Relaxed structures: Y6MoO12

The amount of La in Y6MoO12 was varied, by putting it in place of one Y atom in cells of 57, 38 and 19 atoms. In each cell the atoms and the lattice relaxed.

La substituting for Y in Y6MoO12 (R-3), 5.56% La, relaxed in PBEsol:
57
Lattice="-0.0061 -0.0137 9.312 9.7247 0.013 -0.0064 4.8736 8.4209 -0.0156" pbc="T T T"
Y 8.912 3.517 0.177
Y 12.023 6 0.179
Y 8.292 7.428 0.195
O 10.988 4.026 0.586
O 7.705 5.37 0.601
O 10.501 7.505 0.608
O 8.617 1.28 0.911
O 4.36 6.895 1.047
O 1.571 0.308 1.07
O 3.258 2.486 2.038
O 5.904 1.566 2.064
O 5.402 4.34 2.056
O 9.007 3.824 2.44
O 11.762 5.901 2.427
O 8.483 7.235 2.457
Y 11.212 3.847 2.861
Y 7.453 5.296 2.856
Y 10.552 7.732 2.867
Mo 4.84 2.804 3.105
Y 2.284 0.361 3.337
La 8.252 1.787 3.28
Y 4.041 6.236 3.315
O 6.107 6.824 3.712
O 10.57 1.938 3.757
O 12.536 8.067 3.774
O 3.725 4.043 4.114
O 4.315 1.277 4.157
O 6.374 3.153 4.199
O 10.79 4.408 5.144
O 8.126 5.292 5.135
O 10.214 7.167 5.154
O 2.021 0.254 5.592
O 4.116 6.511 5.574
O 8.502 1.564 5.661
Y 10.572 2.155 5.998
Y 6.323 6.61 5.971
Y 12.311 8.021 6.015
Mo 9.721 5.612 6.177
Y 4.033 0.637 6.43
Y 7.139 3.138 6.446
Y 3.433 4.588 6.413
O 6.105 1.179 6.846
O 2.865 2.529 6.824
O 5.647 4.678 6.832
O 9.197 4.066 7.237
O 11.334 5.933 7.219
O 8.65 6.826 7.253
O 10.298 1.515 8.247
O 5.934 7.182 8.227
O 12.987 8.047 8.257
O 4.089 0.92 8.686
O 6.871 3.08 8.687
O 3.628 4.413 8.67
Y 6.325 1.005 9.097
Y 2.596 2.455 9.08
Y 5.693 4.948 9.085
Mo 4.888 8.396 9.274

La substituting for Y in Y6MoO12 (R-3), 8.33% La, relaxed in HSE06:
38
Lattice="-0.0001 -5.6271 -6.2263 4.9021 2.8467 -6.2563 4.8753 -2.8311 6.2423" pbc="T T T"
O 6.155 -4.427 -8.743
O 2.864 -3.037 -8.743
O 5.7 -0.891 -8.722
O 4.154 -4.607 -6.899
O 6.945 -2.526 -6.889
O 3.646 -1.154 -6.889
Y 6.377 -4.584 -6.461
Y 2.636 -3.098 -6.476
Y 5.725 -0.673 -6.454
Mo 9.763 -5.611 -6.234
O 8.651 -4.374 -5.222
O 4.345 1.303 -5.212
O 1.472 -5.333 -5.1
O 5.925 -4.018 -4.181
O 3.293 -3.17 -4.191
O 5.414 -1.293 -4.187
Y 5.736 -6.311 -3.316
Y 1.491 -1.795 -3.337
Y 7.5 -0.368 -3.31
Mo 4.893 -2.826 -3.158
Y 2.288 -5.291 -2.868
Y 8.357 -3.815 -2.917
Y 4.074 0.706 -2.95
O 3.766 -1.553 -2.202
O 6.466 -2.484 -2.089
O 4.361 -4.295 -2.046
O 5.432 -6.936 -1.002
O 1.027 -1.22 -1.034
O 8.17 -0.303 -1.043
Y 4.057 -4.997 0.244
Y 7.177 -2.439 0.213
La 3.409 -1.023 0.175
O 6.138 -4.427 0.634
O 2.817 -3.17 0.692
O 5.739 -0.875 0.659
O 4.121 -4.731 2.508
O 6.913 -2.547 2.491
O 3.661 -1.231 2.576

La substituting for Y in Y6MoO12 (R-3), 8.33% La, relaxed in PBEsol:
38
Lattice="-0.0035 -5.6006 -6.2033 4.8826 2.8334 -6.2305 4.8593 -2.8159 6.2202" pbc="T T T"
O 6.129 -4.392 -8.71
O 2.857 -3.032 -8.708
O 5.664 -0.89 -8.691
O 4.144 -4.587 -6.868
O 6.911 -2.504 -6.86
O 3.628 -1.161 -6.857
Y 2.61 -3.096 -6.452
Y 6.354 -4.562 -6.439
Y 5.699 -0.656 -6.435
Mo 9.722 -5.581 -6.208
O 8.604 -4.346 -5.19
O 4.334 1.278 -5.184
O 1.49 -5.29 -5.08
O 5.927 -4.01 -4.17
O 3.265 -3.165 -4.179
O 5.395 -1.264 -4.174
Y 5.711 -6.263 -3.304
Y 1.483 -1.789 -3.328
Y 7.461 -0.37 -3.299
Mo 4.873 -2.81 -3.142
Y 2.286 -5.258 -2.857
Y 8.312 -3.791 -2.897
Y 4.058 0.696 -2.933
O 3.739 -1.536 -2.185
O 6.46 -2.464 -2.069
O 4.347 -4.301 -2.031
O 5.407 -6.878 -1.008
O 1.038 -1.227 -1.042
O 8.123 -0.309 -1.044
Y 4.041 -4.981 0.245
Y 7.156 -2.424 0.219
La 3.393 -1.017 0.181
O 6.115 -4.395 0.632
O 2.812 -3.158 0.689
O 5.709 -0.87 0.659
O 4.113 -4.704 2.499
O 6.884 -2.527 2.484
O 3.648 -1.237 2.569

La substituting for Y in Y6MoO12 (R-3), 8.33% La, relaxed in r2SCAN:
38
Lattice="-0.0037 -5.6371 -6.2383 4.9145 2.8518 -6.2655 4.8918 -2.8344 6.2556" pbc="T T T"
O 6.166 -4.427 -8.761
O 2.872 -3.047 -8.758
O 5.707 -0.896 -8.741
O 4.168 -4.614 -6.907
O 6.96 -2.526 -6.899
O 3.654 -1.163 -6.895
Y 6.393 -4.588 -6.47
Y 2.633 -3.114 -6.483
Y 5.736 -0.667 -6.466
Mo 9.786 -5.618 -6.243
O 8.665 -4.38 -5.223
O 4.364 1.294 -5.217
O 1.488 -5.325 -5.113
O 5.96 -4.028 -4.188
O 3.295 -3.186 -4.199
O 5.427 -1.282 -4.195
Y 5.748 -6.311 -3.316
Y 1.488 -1.797 -3.342
Y 7.516 -0.371 -3.312
Mo 4.905 -2.828 -3.161
Y 4.086 0.705 -2.954
Y 2.295 -5.295 -2.878
Y 8.372 -3.82 -2.918
O 3.768 -1.554 -2.202
O 6.492 -2.48 -2.084
O 4.379 -4.321 -2.047
O 5.44 -6.931 -1.008
O 1.035 -1.227 -1.046
O 8.184 -0.309 -1.045
Y 4.069 -5.009 0.24
Y 7.2 -2.441 0.216
La 3.422 -1.026 0.179
O 6.153 -4.428 0.635
O 2.826 -3.176 0.692
O 5.756 -0.874 0.664
O 4.134 -4.736 2.514
O 6.932 -2.548 2.501
O 3.675 -1.241 2.589

La substituting for Y in Y6MoO12 (R-3), 8.33% La, relaxed in r2SCAN+D3(BJ):
38
Lattice="-0.0052 -5.62 -6.2206 4.9009 2.8434 -6.2467 4.8798 -2.8252 6.2384" pbc="T T T"
O 6.149 -4.409 -8.737
O 2.865 -3.04 -8.732
O 5.687 -0.894 -8.716
O 4.159 -4.599 -6.886
O 6.94 -2.515 -6.878
O 3.642 -1.163 -6.873
Y 6.376 -4.573 -6.451
Y 2.622 -3.109 -6.462
Y 5.718 -0.661 -6.447
Mo 9.758 -5.6 -6.225
O 8.637 -4.368 -5.205
O 4.359 1.286 -5.201
O 1.487 -5.3 -5.101
O 5.952 -4.013 -4.175
O 3.285 -3.183 -4.187
O 5.408 -1.274 -4.183
Y 5.731 -6.287 -3.304
Y 1.483 -1.791 -3.333
Y 7.494 -0.372 -3.301
Mo 4.891 -2.819 -3.151
Y 2.291 -5.275 -2.871
Y 8.346 -3.808 -2.908
Y 4.075 0.701 -2.945
O 3.752 -1.552 -2.194
O 6.475 -2.467 -2.074
O 4.371 -4.314 -2.041
O 5.42 -6.903 -1.006
O 1.035 -1.222 -1.046
O 8.161 -0.313 -1.042
Y 4.059 -4.996 0.239
Y 7.182 -2.431 0.217
La 3.413 -1.024 0.181
O 6.136 -4.411 0.633
O 2.819 -3.168 0.69
O 5.739 -0.871 0.664
O 4.125 -4.721 2.508
O 6.913 -2.538 2.495
O 3.666 -1.241 2.584

La substituting for Y in Y6MoO12 (R-3), 16.7% La, relaxed in HSE06:
19
Lattice="-4.9113 -2.8379 -3.107 0.0312 5.6952 -3.1736 4.9063 -2.7989 -3.1344" pbc="T T T"
Y -0.807 -2.134 -6.067
La -1.442 1.845 -6.119
Y 2.322 0.407 -6.037
O 1.279 -1.594 -5.652
O -2.057 -0.301 -5.595
O 0.894 1.998 -5.604
O -1.171 -4.365 -5.339
O 4.369 1.377 -5.238
O -3.421 3.16 -5.154
O 3.295 -3.166 -4.198
O -4.347 -1.331 -4.152
O 1.058 4.484 -4.217
O -0.714 -1.821 -3.787
O 2.062 0.298 -3.791
O -1.216 1.634 -3.708
Y 1.523 -1.781 -3.363
Y 0.865 2.145 -3.35
Y -2.249 -0.314 -3.338
Mo -0.007 -0.015 -0.026

La substituting for Y in Y6MoO12 (R-3), 16.7% La, relaxed in PBEsol:
19
Lattice="-4.8985 -2.8236 -3.0991 0.0306 5.6616 -3.1601 4.8869 -2.7816 -3.1189" pbc="T T T"
La -1.446 1.833 -6.088
Y -0.81 -2.133 -6.043
Y 2.317 0.408 -6.012
O 1.269 -1.573 -5.63
O -2.049 -0.307 -5.571
O 0.877 1.984 -5.583
O -1.185 -4.335 -5.312
O 4.361 1.347 -5.207
O -3.386 3.155 -5.135
O 3.265 -3.157 -4.184
O 1.072 4.442 -4.211
O -4.338 -1.298 -4.147
O -0.709 -1.814 -3.771
O 2.05 0.306 -3.774
O -1.214 1.609 -3.691
Y 1.512 -1.77 -3.352
Y -2.261 -0.327 -3.327
Y 0.857 2.151 -3.34
Mo -0.01 -0.013 -0.026

La substituting for Y in Y6MoO12 (R-3), 16.7% La, relaxed in r2SCAN:
19
Lattice="-4.9318 -2.8425 -3.1177 0.0303 5.7002 -3.1789 4.9194 -2.8003 -3.1362" pbc="T T T"
Y -0.815 -2.141 -6.084
Y 2.327 0.409 -6.051
La -1.448 1.842 -6.128
O 1.274 -1.589 -5.666
O -2.067 -0.306 -5.606
O 0.892 2 -5.613
O -1.19 -4.371 -5.35
O 4.391 1.365 -5.242
O -3.425 3.178 -5.168
O 3.294 -3.178 -4.205
O -4.371 -1.317 -4.168
O 1.068 4.483 -4.233
O -0.717 -1.824 -3.793
O 2.066 0.303 -3.796
O -1.22 1.624 -3.707
Y 1.52 -1.779 -3.367
Y 0.862 2.158 -3.353
Y -2.27 -0.327 -3.341
Mo -0.011 -0.013 -0.027

La substituting for Y in Y6MoO12 (R-3), 16.7% La, relaxed in r2SCAN+D3(BJ):
19
Lattice="-4.9227 -2.834 -3.1113 0.0304 5.6796 -3.1693 4.9056 -2.7891 -3.1252" pbc="T T T"
Y -0.815 -2.138 -6.068
La -1.447 1.832 -6.107
Y 2.322 0.411 -6.034
O 1.267 -1.578 -5.652
O -2.066 -0.309 -5.589
O 0.885 1.993 -5.596
O -1.195 -4.36 -5.332
O 4.388 1.354 -5.224
O -3.413 3.174 -5.157
O 3.281 -3.173 -4.19
O -4.37 -1.305 -4.159
O 1.069 4.468 -4.225
O -0.716 -1.818 -3.783
O 2.061 0.304 -3.784
O -1.217 1.612 -3.693
Y 1.512 -1.77 -3.359
Y -2.272 -0.333 -3.33
Y 0.857 2.157 -3.341
Mo -0.011 -0.013 -0.027
